Relaxed structures: In0.5625Ga0.4375As0.5625P0.4375/Al0.1875Ga0.8125As on GaAs(001)

Each layer is strained to the substrate's lattice, and an alloy is one quasirandom cell.

A superlattice of the two layers (Al4As36Ga32In12P12), relaxed in r2SCAN:
96
Lattice="7.9917 0 0 0 7.9917 0 0 0 34.8301" pbc="T T T"
Ga 4.05 0.023 0.708
Ga 7.934 0.046 0.724
Ga 4.046 3.964 0.745
In 7.953 3.961 0.796
As 2.006 0.082 2.071
P 5.98 0.074 2.101
As 2.125 3.911 2.234
P 5.871 3.91 2.235
Ga 2.081 1.937 3.649
Ga 5.913 1.952 3.57
In 5.95 6.028 3.65
In 2.032 6.051 3.692
As 7.977 1.973 4.935
P 4.016 1.873 5.046
P 7.986 6.001 5.14
P 3.994 6.107 5.256
Ga 4.027 0.047 6.596
In 3.977 3.938 6.564
In 0.031 3.972 6.61
In 7.971 0.009 6.657
P 5.869 0.003 8.052
As 2.126 0.084 8.154
As 5.983 4.017 8.174
As 2.02 3.904 8.286
Ga 2.052 1.949 9.728
In 5.951 1.929 9.659
In 5.901 6.086 9.722
In 2.078 6.033 9.791
As 0.073 1.874 11.146
As 3.934 1.991 11.288
As 7.96 6.119 11.303
P 4.018 6.004 11.429
Ga 4.02 0.001 12.734
In 7.955 3.94 12.71
Ga 4.029 4 12.723
Ga 7.954 0.063 12.764
As 2.004 0.081 14.14
P 5.974 0.104 14.105
As 2.092 3.923 14.195
P 5.89 3.901 14.171
Ga 5.915 1.988 15.567
In 5.972 6.012 15.591
Ga 2.066 1.988 15.656
In 2.003 6.012 15.712
P 4.013 1.982 17.034
As 7.967 1.996 16.983
P 4.023 6.008 17.201
P 7.951 5.993 17.176
Ga 4.009 0.034 18.447
Ga 4.01 3.965 18.421
Ga 7.975 3.995 18.442
Al 7.974 7.986 18.442
As 1.994 0.018 19.849
As 2.003 3.978 19.842
As 5.994 0.021 19.88
As 5.986 3.975 19.873
Ga 1.997 1.998 21.288
Ga 5.993 1.998 21.311
Ga 2.005 5.994 21.258
Ga 5.984 5.994 21.275
As 0.005 1.999 22.721
As 3.99 1.999 22.72
As 0.003 5.993 22.692
As 3.991 5.992 22.706
Al 0.002 4.002 24.123
Ga 3.993 3.998 24.137
Al 0.001 7.986 24.125
Ga 3.993 7.989 24.138
As 1.993 3.997 25.552
As 5.998 3.997 25.551
As 1.993 7.99 25.557
As 5.998 7.99 25.556
Ga 1.999 2.001 26.98
Ga 5.993 2.002 26.983
Ga 1.999 5.99 26.977
Ga 5.993 5.99 26.981
As 0.004 1.996 28.413
As 3.993 2.004 28.406
As 0.004 5.995 28.404
As 3.993 5.987 28.396
Ga 0.006 4 29.832
Ga 3.991 4.003 29.836
Al 0.006 7.986 29.833
Ga 3.993 7.985 29.809
As 5.995 4.007 31.25
As 2.014 7.979 31.25
As 5.981 7.979 31.226
As 1.998 4.005 31.277
Ga 5.978 1.988 32.633
Ga 2.02 1.984 32.672
Ga 2.012 6.006 32.718
Ga 5.984 6.003 32.682
As 7.976 1.928 34.023
As 4.019 2.003 34.097
As 7.976 6.072 34.105
As 4.017 5.981 34.156
